Relaxed point defects in HgSe31Mg30Zn (Cm)

Each is one defect in a periodic cell, named by the atoms that it adds and removes. Nearby atoms may have rearranged, and its site needn't be the most stable one. Unless it was free, the lattice is the bulk crystal's, which may come from another functional.

One interstitial Zn atom (HgMg30Se31Zn2, charge +2), loosely relaxed in r2SCAN+rVV10:
64
Lattice="0.0015 0 -10.8897 -7.7106 -7.7074 0.0011 -7.7106 7.7074 0.0011" pbc="T T T"
Se -7.731 -3.895 -10.88
Se -11.59 -3.826 -10.858
Se -3.88 -3.83 -10.865
Mg -9.652 -1.879 -10.874
Mg -5.822 -1.885 -10.879
Se -7.735 0.026 -10.88
Se -3.816 0.029 -10.886
Mg -9.651 1.934 -10.878
Mg -5.825 1.937 -10.88
Se -7.731 3.95 -10.879
Se -11.656 0.03 -10.843
Hg -7.732 -7.68 -10.63
Se -9.571 -5.838 -8.211
Se -5.844 -5.839 -8.205
Mg -7.729 -3.819 -8.153
Se -9.699 -1.89 -8.172
Se -5.794 -1.914 -8.17
Se -13.573 -1.796 -8.207
Se -1.874 -1.83 -8.207
Zn -11.583 0.019 -8.157
Mg -3.879 0.025 -8.156
Se -9.707 1.931 -8.173
Se -5.788 1.978 -8.171
Mg -7.737 3.873 -8.156
Mg -11.585 -3.815 -8.133
Mg -3.854 -3.811 -8.133
Mg -7.738 0.026 -8.149
Zn -7.684 -7.646 -7.817
Se -11.615 0.027 -5.481
Se -3.883 3.88 -5.452
Mg -5.795 -5.747 -5.432
Se -7.738 -3.85 -5.445
Se -3.881 -3.828 -5.447
Mg -13.509 -1.905 -5.434
Mg -9.665 -1.887 -5.441
Mg -5.815 -1.892 -5.437
Mg -1.966 -1.909 -5.44
Se -7.738 0.024 -5.44
Se -3.861 0.03 -5.443
Se -0.037 0.023 -5.405
Mg -9.664 1.941 -5.443
Mg -5.818 1.944 -5.439
Mg -1.968 1.962 -5.43
Se -7.735 3.9 -5.447
Mg -7.733 -7.678 -2.815
Se -5.833 -5.787 -2.662
Mg -11.596 -3.822 -2.732
Mg -7.736 -3.817 -2.723
Mg -3.88 -3.825 -2.733
Se -13.546 -1.867 -2.662
Se -9.678 -1.908 -2.7
Se -5.803 -1.911 -2.702
Se -1.92 -1.871 -2.664
Mg -11.583 0.026 -2.727
Mg -7.74 0.027 -2.725
Mg -3.892 0.025 -2.728
Se -1.927 1.928 -2.664
Se -9.679 1.961 -2.702
Se -5.799 1.965 -2.701
Mg -7.737 3.87 -2.727
Mg -5.657 -5.609 -0.004
Mg -13.369 -2.042 -0.003
Mg -2.1 -2.046 -0.002
Mg -2.1 2.1 -0.006

One interstitial Zn atom (HgMg30Se31Zn2, charge -2), loosely relaxed in r2SCAN+rVV10:
64
Lattice="0.0015 0 -10.8897 -7.7106 -7.7074 0.0011 -7.7106 7.7074 0.0011" pbc="T T T"
Se -7.737 -3.979 -10.884
Mg -9.6 -1.953 -10.857
Mg -5.877 -1.969 -10.858
Mg -2.109 -1.753 -10.856
Se -7.73 0.022 -10.883
Mg -13.359 1.818 -10.878
Mg -9.599 2.004 -10.861
Mg -5.88 2.02 -10.865
Mg -2.113 1.806 -10.829
Hg -7.733 -7.681 -10.687
Zn -7.767 -7.622 -8.167
Mg -7.746 -3.906 -8.166
Se -9.641 -1.872 -8.156
Zn -11.659 0.021 -8.22
Mg -3.902 0.026 -8.163
Se -9.635 1.931 -8.158
Se -5.854 1.962 -8.153
Mg -7.752 3.969 -8.177
Se -5.662 -5.662 -8.129
Mg -11.586 -3.806 -8.097
Mg -3.857 -3.827 -8.099
Se -13.387 -1.976 -8.141
Se -2.075 -1.966 -8.105
Se -5.851 -1.902 -8.146
Mg -7.744 0.028 -8.148
Se -2.085 2.039 -8.087
Se -7.724 -7.672 -5.471
Mg -13.494 -1.872 -5.474
Mg -1.959 -1.875 -5.453
Se -11.542 0.027 -5.45
Mg -13.483 1.929 -5.46
Mg -9.657 1.967 -5.453
Se -11.595 -3.821 -5.366
Se -7.737 -3.84 -5.435
Se -3.876 -3.824 -5.365
Mg -9.659 -1.916 -5.448
Mg -5.822 -1.93 -5.436
Se -7.731 0.025 -5.408
Se -3.927 0.025 -5.435
Mg -1.97 1.931 -5.434
Mg -5.819 1.98 -5.441
Se -7.734 3.89 -5.443
Se -5.762 -5.751 -2.751
Se -13.468 -1.911 -2.762
Se -1.969 -1.881 -2.754
Mg -7.731 -3.891 -2.716
Mg -11.572 -3.836 -2.708
Mg -3.863 -3.823 -2.71
Se -9.623 -1.924 -2.707
Se -5.834 -1.919 -2.706
Mg -11.559 0.026 -2.738
Mg -7.732 0.026 -2.695
Mg -3.905 0.023 -2.72
Se -1.969 1.928 -2.74
Se -9.624 1.973 -2.711
Se -5.83 1.966 -2.711
Mg -7.731 3.937 -2.727
Mg -15.401 0.016 -2.57
Se -3.874 -3.82 -0.027
Mg -13.366 -1.763 -0.014
Se -11.385 0.026 -0.016
Se -4.109 0.026 -0.003
Se -3.878 3.875 -0.024
Se -7.74 4.021 -0.005

One interstitial Zn atom (HgMg30Se31Zn2, charge -4), loosely relaxed in r2SCAN+rVV10:
64
Lattice="0.0015 0 -10.8897 -7.7106 -7.7074 0.0011 -7.7106 7.7074 0.0011" pbc="T T T"
Hg -0.051 0 -8.594
Zn -11.716 -0.002 -8.3
Se -5.719 -5.583 -8.212
Mg -3.895 -3.875 -8.195
Mg -7.75 -3.834 -8.239
Se -9.649 -1.888 -8.217
Se -5.818 -1.86 -8.204
Mg -7.762 0.001 -8.227
Mg -3.802 0 -8.245
Se -9.649 1.89 -8.217
Se -5.815 1.861 -8.205
Mg -7.75 3.836 -8.24
Mg -3.897 3.879 -8.194
Se -5.723 5.587 -8.213
Se -2.119 -2.112 -8.135
Se -2.119 2.113 -8.131
Mg -5.847 -5.795 -5.555
Mg -5.847 5.797 -5.557
Se -7.759 -3.8 -5.493
Mg -9.724 -1.91 -5.526
Mg -5.811 -1.92 -5.512
Mg -1.959 -1.94 -5.519
Se -11.614 0.002 -5.469
Se -7.756 0.001 -5.473
Se -3.896 0.002 -5.496
Mg -9.723 1.914 -5.526
Mg -5.811 1.923 -5.512
Mg -1.958 1.942 -5.517
Se -7.759 3.804 -5.493
Se -3.927 -3.867 -5.432
Se -0.043 0 -5.44
Se -3.926 3.869 -5.432
Se -1.979 -1.959 -2.863
Se -1.978 1.96 -2.862
Se -5.826 -5.719 -2.842
Mg -3.899 -3.856 -2.775
Mg -7.751 -3.844 -2.778
Se -9.674 -1.915 -2.789
Se -5.813 -1.888 -2.792
Mg -11.665 0.001 -2.79
Mg -7.762 0.001 -2.762
Mg -3.836 0.001 -2.773
Se -9.675 1.915 -2.79
Se -5.812 1.89 -2.792
Mg -7.752 3.845 -2.779
Mg -3.898 3.856 -2.775
Se -5.825 5.719 -2.844
Mg -0.012 -0.003 -2.739
Zn -0.161 0.001 -0.182
Mg -6.043 -5.793 -0.065
Se -3.873 -3.838 -0.108
Se -7.722 -3.654 -0.075
Se -11.662 0.003 -0.124
Se -7.772 0.002 -0.072
Se -3.889 0.003 -0.071
Se -7.726 3.662 -0.077
Se -3.871 3.838 -0.107
Mg -6.041 5.798 -0.067
Mg -9.538 -5.706 -0.027
Mg -9.74 -1.865 -0.035
Mg -5.779 -1.866 -0.037
Mg -9.74 1.869 -0.036
Mg -5.782 1.872 -0.038
Mg -9.543 5.711 -0.029

One interstitial Zn atom (HgMg30Se31Zn2, charge +1, atomic moments summing to 0.5 μB), loosely relaxed in r2SCAN+rVV10:
64
Lattice="0.0015 0 -10.8897 -7.7106 -7.7074 0.0011 -7.7106 7.7074 0.0011" pbc="T T T"
Se -7.73 -3.9 -10.882
Mg -2.083 -2.032 -10.859
Mg -9.646 -1.883 -10.879
Mg -5.814 -1.892 -10.87
Se -11.621 0.028 -10.869
Se -3.805 0.027 -10.872
Mg -9.647 1.937 -10.88
Mg -5.814 1.944 -10.871
Mg -2.081 2.082 -10.855
Se -7.729 3.951 -10.884
Hg -15.387 0.02 -10.526
Se -5.791 -5.78 -8.207
Mg -7.749 -3.831 -8.154
Se -13.502 -1.864 -8.209
Se -9.693 -1.863 -8.178
Se -5.82 -1.906 -8.17
Se -1.988 -1.929 -8.155
Zn -11.606 0.03 -8.162
Se -9.692 1.92 -8.179
Se -5.819 1.962 -8.171
Mg -7.745 3.891 -8.156
Mg -11.604 -3.805 -8.127
Mg -3.887 -3.839 -8.128
Mg -7.746 0.027 -8.149
Mg -3.879 0.027 -8.143
Se -1.992 1.988 -8.149
Zn -0.066 0.055 -7.913
Mg -5.8 -5.755 -5.459
Mg -13.511 -1.897 -5.462
Mg -9.666 -1.893 -5.453
Se -11.601 0.027 -5.485
Mg -9.666 1.946 -5.454
Se -7.736 -3.836 -5.443
Se -3.89 -3.833 -5.421
Mg -5.814 -1.898 -5.439
Mg -1.97 -1.916 -5.437
Se -7.736 0.026 -5.429
Se -3.874 0.027 -5.427
Se -0.042 0.026 -5.446
Mg -5.814 1.95 -5.44
Mg -1.972 1.969 -5.432
Se -7.736 3.889 -5.444
Se -3.891 3.888 -5.422
Mg -7.695 -7.681 -2.698
Se -9.629 -5.779 -2.66
Se -5.804 -5.767 -2.71
Mg -11.58 -3.828 -2.735
Mg -7.729 -3.825 -2.728
Mg -3.871 -3.824 -2.736
Se -13.512 -1.887 -2.712
Se -9.661 -1.904 -2.707
Se -5.799 -1.904 -2.695
Se -1.919 -1.874 -2.663
Mg -11.574 0.028 -2.741
Mg -7.732 0.028 -2.724
Mg -3.876 0.027 -2.717
Se -9.662 1.961 -2.709
Se -5.798 1.96 -2.696
Mg -7.729 3.881 -2.73
Mg -5.66 -5.641 -0.044
Se -11.592 -3.823 -0.005
Se -3.883 -3.831 -0.007
Mg -13.371 -2.012 -0.047
Se -7.724 0.026 -0.001

One interstitial Zn atom (HgMg30Se31Zn2, charge -1, atomic moments summing to 0.4 μB), loosely relaxed in r2SCAN+rVV10:
64
Lattice="0.0015 0 -10.8897 -7.7106 -7.7074 0.0011 -7.7106 7.7074 0.0011" pbc="T T T"
Se -7.731 -3.949 -10.883
Mg -9.607 -1.922 -10.871
Mg -5.841 -1.932 -10.859
Se -3.98 0.028 -10.869
Mg -9.608 1.976 -10.872
Mg -5.842 1.986 -10.862
Mg -2.084 -1.873 -10.827
Mg -2.082 1.923 -10.813
Hg -15.395 0.023 -10.63
Mg -7.755 -3.88 -8.159
Se -13.421 -1.944 -8.173
Se -9.664 -1.859 -8.169
Se -5.854 -1.903 -8.155
Zn -11.654 0.023 -8.196
Se -9.663 1.913 -8.169
Se -13.412 2.005 -8.165
Se -5.854 1.96 -8.157
Mg -7.757 3.941 -8.164
Mg -3.896 -3.854 -8.107
Mg -11.613 -3.791 -8.108
Se -2.088 -1.993 -8.108
Mg -7.75 0.027 -8.148
Mg -3.898 0.028 -8.142
Zn -0.163 0.056 -8.106
Se -2.093 2.058 -8.099
Mg -5.795 -5.776 -5.48
Mg -13.505 -1.873 -5.486
Mg -9.661 -1.905 -5.457
Se -11.562 0.03 -5.476
Se -0.034 0.029 -5.476
Mg -9.659 1.962 -5.459
Se -11.597 -3.817 -5.38
Se -7.737 -3.835 -5.436
Se -3.886 -3.834 -5.378
Mg -5.816 -1.918 -5.434
Mg -1.965 -1.894 -5.434
Se -7.729 0.028 -5.414
Se -3.907 0.025 -5.419
Mg -1.97 1.949 -5.426
Mg -5.813 1.971 -5.437
Se -7.733 3.891 -5.441
Se -5.768 -5.755 -2.753
Se -13.473 -1.901 -2.759
Mg -7.727 -3.865 -2.721
Mg -11.568 -3.833 -2.72
Mg -3.861 -3.821 -2.721
Se -9.632 -1.911 -2.712
Se -5.816 -1.909 -2.697
Se -1.945 -1.883 -2.709
Mg -11.556 0.029 -2.748
Mg -7.726 0.029 -2.709
Mg -3.882 0.024 -2.704
Se -1.945 1.932 -2.701
Se -9.632 1.969 -2.714
Se -5.811 1.962 -2.7
Mg -7.722 3.917 -2.727
Mg -15.383 0.02 -2.581
Se -11.584 -3.825 -0.026
Se -3.875 -3.828 -0.029
Mg -13.355 -1.861 -0.048
Se -11.452 0.027 -0.005
Se -7.715 0.027 -0.002
Mg -13.354 1.914 -0.035
Se -7.734 3.998 0

One interstitial Zn atom (HgMg30Se31Zn2, charge -3, atomic moments summing to 0.3 μB), loosely relaxed in r2SCAN+rVV10:
64
Lattice="0.0015 0 -10.8897 -7.7106 -7.7074 0.0011 -7.7106 7.7074 0.0011" pbc="T T T"
Hg -0.051 0.002 -8.606
Zn -11.676 -0.001 -8.263
Se -5.71 -5.608 -8.216
Mg -7.759 -3.871 -8.233
Mg -3.901 -3.875 -8.19
Se -2.14 -2.077 -8.168
Se -9.636 -1.921 -8.221
Se -5.849 -1.881 -8.212
Mg -7.774 0.001 -8.216
Mg -3.871 0.002 -8.22
Se -9.634 1.922 -8.221
Se -5.848 1.883 -8.213
Se -2.138 2.08 -8.165
Mg -7.76 3.873 -8.233
Mg -3.901 3.876 -8.19
Se -5.71 5.61 -8.215
Mg -5.829 -5.801 -5.555
Mg -5.83 5.804 -5.554
Se -7.758 -3.833 -5.489
Mg -9.703 -1.92 -5.526
Mg -5.826 -1.931 -5.51
Mg -1.964 -1.923 -5.522
Se -11.594 0.001 -5.466
Se -7.751 0.002 -5.473
Se -3.912 0 -5.486
Se -0.047 0.002 -5.486
Mg -9.704 1.923 -5.526
Mg -5.825 1.933 -5.51
Mg -1.965 1.925 -5.52
Se -7.757 3.834 -5.487
Se -3.912 -3.853 -5.436
Se -3.913 3.858 -5.437
Se -5.814 -5.743 -2.829
Mg -7.754 -3.868 -2.778
Mg -3.895 -3.854 -2.783
Se -9.662 -1.933 -2.782
Se -5.83 -1.909 -2.779
Se -1.989 -1.935 -2.825
Mg -11.624 0.001 -2.794
Mg -7.761 0.001 -2.771
Mg -3.877 0.002 -2.77
Mg -0.01 0.001 -2.809
Se -9.661 1.934 -2.783
Se -5.832 1.912 -2.78
Se -1.987 1.938 -2.825
Mg -7.755 3.87 -2.778
Mg -3.895 3.855 -2.783
Se -5.813 5.745 -2.828
Zn -0.078 0.002 -0.212
Mg -5.854 -5.813 -0.064
Se -7.758 -3.803 -0.074
Se -3.9 -3.841 -0.114
Se -11.583 0.001 -0.114
Se -7.757 0.002 -0.072
Se -3.953 0 -0.059
Se -7.758 3.804 -0.074
Se -3.9 3.845 -0.112
Mg -5.856 5.816 -0.064
Mg -9.697 -1.909 -0.034
Mg -5.84 -1.92 -0.035
Mg -1.967 -1.917 -0.029
Mg -9.698 1.912 -0.033
Mg -5.839 1.923 -0.036
Mg -1.969 1.921 -0.025

One interstitial Se atom (HgMg30Se32Zn, charge +2), loosely relaxed in r2SCAN+rVV10:
64
Lattice="0.0015 0 -10.8897 -7.7106 -7.7074 0.0011 -7.7106 7.7074 0.0011" pbc="T T T"
Se -7.759 -3.885 -10.85
Mg -5.843 -1.853 -10.867
Mg -9.674 -1.849 -10.87
Se -7.75 0.058 -10.853
Mg -9.675 1.964 -10.87
Mg -5.841 1.968 -10.866
Se -3.912 -3.793 -10.82
Se -11.682 0.057 -10.803
Se -3.783 0.057 -10.838
Se -3.912 3.911 -10.821
Se -7.76 3.999 -10.85
Se -0.233 0.064 -8.339
Se -5.919 -5.795 -8.196
Se -9.745 -1.866 -8.168
Se -5.826 -1.882 -8.161
Se -13.619 -1.789 -8.194
Se -9.737 1.992 -8.168
Se -5.825 1.999 -8.159
Mg -4.006 -3.88 -8.123
Mg -7.769 -3.754 -8.124
Se -1.931 -1.797 -8.148
Zn -11.657 0.082 -8.13
Mg -7.797 0.058 -8.131
Mg -3.981 0.058 -8.112
Se -1.931 1.915 -8.148
Mg -7.762 3.879 -8.123
Mg -4.013 4.006 -8.124
Se -11.608 -3.802 -5.472
Se -3.902 -3.79 -5.472
Se -11.612 0.06 -5.496
Mg -5.861 -5.758 -5.422
Mg -9.651 -5.745 -5.373
Se -7.753 -3.789 -5.428
Mg -9.686 -1.862 -5.423
Mg -5.831 -1.858 -5.404
Mg -13.569 -1.832 -5.422
Mg -1.941 -1.843 -5.372
Se -7.76 0.06 -5.436
Se -3.894 0.06 -5.416
Mg -9.687 1.981 -5.422
Mg -5.832 1.978 -5.403
Se -7.754 3.909 -5.428
Se -7.752 -7.65 -5.283
Mg -7.709 -7.648 -2.832
Se -9.685 -5.705 -2.655
Se -5.787 -5.698 -2.682
Mg -11.602 -3.797 -2.743
Mg -7.749 -3.786 -2.711
Mg -3.892 -3.79 -2.743
Se -13.495 -1.89 -2.68
Se -9.689 -1.865 -2.679
Se -5.82 -1.867 -2.668
Se -1.975 -1.884 -2.655
Mg -11.601 0.06 -2.723
Mg -7.757 0.06 -2.714
Mg -3.895 0.06 -2.7
Se -9.688 1.984 -2.678
Se -5.82 1.987 -2.667
Mg -7.748 3.906 -2.711
Hg -7.728 -7.649 -0.166
Mg -9.834 -5.561 -0.002
Mg -5.678 -5.587 -0.024
Mg -13.389 -2.005 -0.023
Mg -2.122 -2.031 0

One interstitial Se atom (HgMg30Se32Zn, charge +4), loosely relaxed in r2SCAN+rVV10:
64
Lattice="0.0015 0 -10.8897 -7.7106 -7.7074 0.0011 -7.7106 7.7074 0.0011" pbc="T T T"
Se -11.606 -0.001 -10.844
Hg -15.334 -0.003 -10.68
Se -9.455 -5.838 -8.25
Mg -11.501 -3.905 -8.173
Mg -7.65 -3.814 -8.191
Se -5.721 -1.956 -8.215
Se -9.664 -1.881 -8.208
Se -13.445 -1.788 -8.248
Se -11.54 0.001 -8.2
Mg -7.608 0.001 -8.191
Mg -3.789 0 -8.199
Se -13.448 1.787 -8.249
Se -9.661 1.882 -8.208
Se -5.721 1.955 -8.215
Mg -7.654 3.811 -8.193
Mg -11.494 3.909 -8.174
Se -9.449 5.84 -8.249
Zn -7.719 -7.695 -7.829
Se -11.522 -0.002 -5.593
Mg -9.592 -5.777 -5.455
Se -7.647 -3.874 -5.514
Se -11.504 -3.842 -5.504
Mg -5.718 -1.903 -5.47
Se -7.666 0.001 -5.491
Se -3.761 -0.001 -5.502
Mg -5.717 1.903 -5.471
Se -11.503 3.844 -5.502
Se -7.648 3.87 -5.516
Mg -9.59 5.778 -5.456
Mg -9.544 -1.947 -5.447
Se -15.336 -0.001 -5.439
Mg -9.547 1.944 -5.45
Mg -13.443 1.972 -5.424
Mg -5.735 5.734 -5.426
Mg -15.367 0 -2.853
Mg -11.495 -3.877 -2.779
Mg -7.645 -3.838 -2.768
Mg -7.633 -0.001 -2.769
Mg -3.796 -0.001 -2.771
Mg -7.646 3.836 -2.768
Mg -11.494 3.877 -2.777
Se -9.529 -5.8 -2.703
Se -13.43 -1.881 -2.707
Se -9.613 -1.915 -2.745
Se -5.715 -1.946 -2.745
Mg -11.492 -0.002 -2.737
Se -13.43 1.879 -2.707
Se -9.613 1.913 -2.746
Se -5.715 1.944 -2.746
Se -9.529 5.8 -2.703
Mg -9.72 -5.649 -0.059
Mg -13.295 -2.117 -0.083
Mg -9.538 -1.939 -0.066
Mg -9.539 1.938 -0.064
Mg -13.295 2.115 -0.081
Mg -9.721 5.647 -0.059
Se -11.488 -3.852 0.001
Se -7.637 -3.919 -0.001
Mg -5.723 -1.892 -0.047
Se -7.673 -0.002 -0.02
Se -3.722 0 -0.023
Mg -5.724 1.891 -0.046
Se -11.489 3.85 0.001
Se -7.637 3.919 -0.001

One interstitial Se atom (HgMg30Se32Zn, charge -2), loosely relaxed in r2SCAN+rVV10:
64
Lattice="0.0015 0 -10.8897 -7.7106 -7.7074 0.0011 -7.7106 7.7074 0.0011" pbc="T T T"
Se -5.695 -5.683 -8.271
Mg -7.798 -3.914 -8.279
Mg -3.919 -3.903 -8.275
Se -2.156 -2.105 -8.282
Se -9.708 -1.896 -8.277
Se -5.897 -1.939 -8.28
Zn -11.726 -0.044 -8.267
Mg -7.793 -0.032 -8.275
Mg -3.909 -0.033 -8.286
Hg -0.048 -0.041 -8.273
Se -9.711 1.828 -8.276
Se -5.892 1.873 -8.28
Se -2.148 2.036 -8.281
Mg -7.802 3.845 -8.281
Mg -3.914 3.834 -8.275
Se -5.698 5.61 -8.27
Mg -5.872 -5.833 -5.578
Se -7.791 -3.878 -5.552
Mg -9.727 -1.955 -5.567
Mg -5.855 -1.968 -5.566
Mg -1.984 -1.936 -5.584
Se -11.634 -0.031 -5.55
Se -3.939 -0.03 -5.561
Mg -9.728 1.893 -5.566
Mg -5.855 1.907 -5.567
Mg -1.985 1.877 -5.579
Se -7.792 3.817 -5.554
Mg -5.871 5.772 -5.578
Se -3.933 -3.886 -5.512
Se -7.783 -0.03 -5.539
Se -3.931 3.824 -5.511
Se -0.074 -0.03 -5.353
Se -5.832 -5.771 -2.831
Mg -7.796 -3.898 -2.833
Mg -3.935 -3.885 -2.836
Se -2.046 -1.993 -2.836
Se -9.704 -1.946 -2.83
Se -5.879 -1.943 -2.836
Mg -11.663 -0.031 -2.828
Mg -7.795 -0.03 -2.833
Mg -3.926 -0.03 -2.839
Mg -0.08 -0.027 -2.847
Se -9.705 1.884 -2.83
Se -5.875 1.882 -2.836
Se -2.048 1.931 -2.836
Mg -7.796 3.838 -2.834
Mg -3.935 3.826 -2.835
Se -5.832 5.709 -2.83
Se -0.095 -0.03 -0.343
Se -3.94 -3.887 -0.161
Se -3.938 3.821 -0.159
Mg -5.881 -5.83 -0.089
Se -7.795 -3.876 -0.114
Mg -9.733 -1.955 -0.096
Mg -5.865 -1.967 -0.105
Mg -2.002 -1.945 -0.103
Se -11.647 -0.031 -0.102
Se -7.791 -0.032 -0.127
Se -3.954 -0.031 -0.119
Mg -9.733 1.893 -0.095
Mg -5.866 1.905 -0.105
Mg -2.003 1.885 -0.1
Se -7.797 3.814 -0.116
Mg -5.881 5.771 -0.086

One interstitial Se atom (HgMg30Se32Zn, charge -4), loosely relaxed in r2SCAN+rVV10:
64
Lattice="0.0015 0 -10.8897 -7.7106 -7.7074 0.0011 -7.7106 7.7074 0.0011" pbc="T T T"
Se -7.654 -3.887 -10.876
Mg -1.887 -1.787 -10.887
Se -7.634 0 -10.869
Mg -1.886 1.786 -10.888
Se -7.653 3.887 -10.875
Mg -9.553 -1.91 -10.777
Mg -5.761 -1.933 -10.841
Mg -9.554 1.908 -10.777
Mg -5.759 1.932 -10.841
Se -11.331 -0.001 -10.685
Hg -0.392 0.001 -9.503
Zn -13.406 -0.001 -8.861
Mg -3.73 -0.001 -8.153
Se -9.642 -5.689 -8.051
Se -5.566 -5.41 -8.089
Mg -11.356 -3.879 -8.107
Mg -7.678 -3.83 -8.11
Se -9.485 -1.944 -8.108
Se -5.704 -1.859 -8.129
Mg -7.669 0 -8.124
Se -9.487 1.943 -8.109
Se -5.704 1.858 -8.13
Mg -7.677 3.826 -8.108
Mg -11.354 3.88 -8.106
Se -5.569 5.409 -8.086
Se -9.641 5.687 -8.053
Se -15.271 0 -5.611
Mg -9.498 -5.797 -5.472
Mg -13.34 -1.952 -5.479
Mg -13.339 1.952 -5.48
Mg -9.497 5.798 -5.473
Se -11.415 -3.916 -5.388
Se -7.644 -3.801 -5.394
Mg -9.62 -1.878 -5.423
Mg -5.696 -1.946 -5.425
Se -7.628 0 -5.387
Se -3.774 -0.001 -5.402
Mg -9.62 1.878 -5.422
Mg -5.695 1.946 -5.426
Se -7.644 3.801 -5.392
Se -11.413 3.917 -5.39
Se -11.512 0.001 -5.211
Mg -0.02 0.001 -3.145
Se -5.614 -5.411 -2.89
Se -5.616 5.409 -2.888
Se -9.542 -5.825 -2.722
Mg -11.409 -3.945 -2.748
Mg -7.642 -3.791 -2.702
Se -5.717 -1.858 -2.694
Mg -7.68 -0.001 -2.685
Mg -3.818 -0.001 -2.697
Se -5.717 1.857 -2.694
Mg -7.644 3.789 -2.701
Mg -11.409 3.945 -2.749
Se -9.542 5.825 -2.722
Se -9.55 -1.943 -2.644
Se -9.551 1.941 -2.645
Mg -11.914 -0.002 -2.49
Se -14.331 0.003 -1.032
Mg -5.622 -5.62 -0.029
Se -11.444 -3.929 -0.027
Se -3.961 -0.001 -0.001
Se -11.445 3.927 -0.027
Mg -5.623 5.621 -0.029

One interstitial Se atom (HgMg30Se32Zn, charge +3, atomic moments summing to 0.6 μB), relaxed in r2SCAN+rVV10:
64
Lattice="0.0015 0 -10.8897 -7.7106 -7.7074 0.0011 -7.7106 7.7074 0.0011" pbc="T T T"
Se -7.76 -3.89 -10.857
Mg -9.676 -1.845 -10.868
Mg -5.85 -1.85 -10.869
Se -7.757 0.059 -10.853
Se -3.798 0.059 -10.855
Mg -9.676 1.964 -10.868
Mg -5.849 1.967 -10.869
Se -7.76 4.007 -10.857
Se -11.617 -3.799 -10.822
Se -3.908 -3.792 -10.823
Se -11.707 0.06 -10.795
Se -9.613 -5.801 -8.166
Se -5.895 -5.797 -8.183
Se -9.738 -1.873 -8.165
Se -5.814 -1.888 -8.159
Se -13.61 -1.799 -8.182
Se -1.902 -1.788 -8.167
Se -0.121 0.061 -8.193
Se -9.744 1.988 -8.164
Se -5.811 2.006 -8.159
Mg -3.967 -3.851 -8.11
Mg -11.678 -3.734 -8.108
Mg -7.762 -3.749 -8.132
Zn -11.603 0.05 -8.131
Mg -7.785 0.06 -8.13
Mg -3.969 0.058 -8.127
Mg -7.764 3.865 -8.131
Se -11.616 -3.795 -5.452
Se -3.906 -3.79 -5.453
Se -11.632 0.061 -5.498
Se -7.758 -7.646 -5.417
Mg -9.699 -5.705 -5.384
Mg -5.822 -5.712 -5.41
Se -7.76 -3.807 -5.432
Mg -13.531 -1.872 -5.409
Mg -9.684 -1.855 -5.419
Mg -5.841 -1.855 -5.409
Mg -1.988 -1.878 -5.386
Se -7.763 0.06 -5.429
Se -3.884 0.061 -5.428
Mg -9.685 1.977 -5.419
Mg -5.842 1.977 -5.408
Se -7.76 3.93 -5.432
Mg -7.751 -7.648 -2.87
Se -9.663 -5.738 -2.67
Se -5.842 -5.747 -2.675
Mg -11.616 -3.791 -2.732
Mg -7.76 -3.775 -2.713
Mg -3.908 -3.795 -2.733
Se -9.708 -1.87 -2.679
Se -5.823 -1.879 -2.675
Se -13.551 -1.84 -2.673
Se -1.954 -1.848 -2.671
Mg -11.6 0.062 -2.717
Mg -7.764 0.061 -2.707
Mg -3.922 0.061 -2.709
Se -9.709 1.992 -2.678
Se -5.822 2 -2.675
Mg -7.76 3.896 -2.713
Hg -7.74 -7.648 -0.1
Mg -9.838 -5.566 -0.016
Mg -5.677 -5.569 -0.015
Mg -13.386 -2.02 -0.013
Mg -2.129 -2.024 -0.017

One interstitial Se atom (HgMg30Se32Zn, charge +1, atomic moments summing to 0.7 μB), loosely relaxed in r2SCAN+rVV10:
64
Lattice="0.0015 0 -10.8897 -7.7106 -7.7074 0.0011 -7.7106 7.7074 0.0011" pbc="T T T"
Mg -9.673 -1.853 -10.857
Se -7.742 0.047 -10.862
Mg -9.676 1.965 -10.863
Mg -5.843 1.967 -10.856
Se -3.921 3.921 -10.87
Se -7.759 3.973 -10.859
Mg -9.835 -5.565 -10.818
Mg -5.664 -5.604 -10.844
Se -7.764 -3.9 -10.824
Mg -2.106 -2.021 -10.798
Mg -5.833 -1.864 -10.843
Se -11.657 0.055 -10.827
Se -3.789 0.069 -10.8
Se -0.467 0.314 -8.54
Se -5.742 -5.646 -8.151
Se -9.741 -1.884 -8.163
Se -13.64 -1.762 -8.24
Se -9.713 1.917 -8.162
Se -5.826 2.012 -8.155
Mg -4.107 4.1 -8.168
Se -9.717 -5.666 -8.061
Mg -3.93 -3.834 -8.097
Mg -7.727 -3.748 -8.092
Se -2.112 -1.999 -8.109
Se -5.875 -1.845 -8.144
Mg -3.978 0.013 -8.08
Zn -11.716 0.068 -8.117
Mg -7.8 0.056 -8.129
Mg -7.802 3.917 -8.125
Se -11.599 -3.812 -5.476
Mg -13.571 -1.829 -5.491
Se -11.604 0.039 -5.468
Se -7.754 -7.647 -5.412
Mg -5.832 -5.753 -5.443
Se -7.741 -3.788 -5.386
Se -3.896 -3.801 -5.379
Mg -9.679 -1.87 -5.426
Mg -5.816 -1.872 -5.386
Mg -1.941 -1.862 -5.411
Se -7.751 0.052 -5.418
Se -3.89 0.053 -5.39
Mg -9.687 1.977 -5.432
Mg -5.825 1.972 -5.41
Se -7.739 3.899 -5.421
Mg -9.64 -5.75 -5.329
Mg -15.367 0.006 -2.956
Mg -11.588 -3.814 -2.754
Se -5.791 -5.726 -2.674
Mg -7.726 -3.805 -2.681
Mg -3.875 -3.804 -2.718
Se -13.477 -1.918 -2.733
Se -9.674 -1.887 -2.675
Mg -11.59 0.049 -2.713
Mg -7.747 0.047 -2.709
Mg -3.879 0.04 -2.672
Se -9.665 1.965 -2.684
Se -5.803 1.97 -2.669
Mg -7.743 3.899 -2.707
Se -9.654 -5.743 -2.627
Se -5.816 -1.868 -2.646
Se -1.947 -1.873 -2.646
Hg -7.727 -7.645 -0.315
Se -3.91 -3.792 -0.006
Mg -13.417 -1.974 -0.04
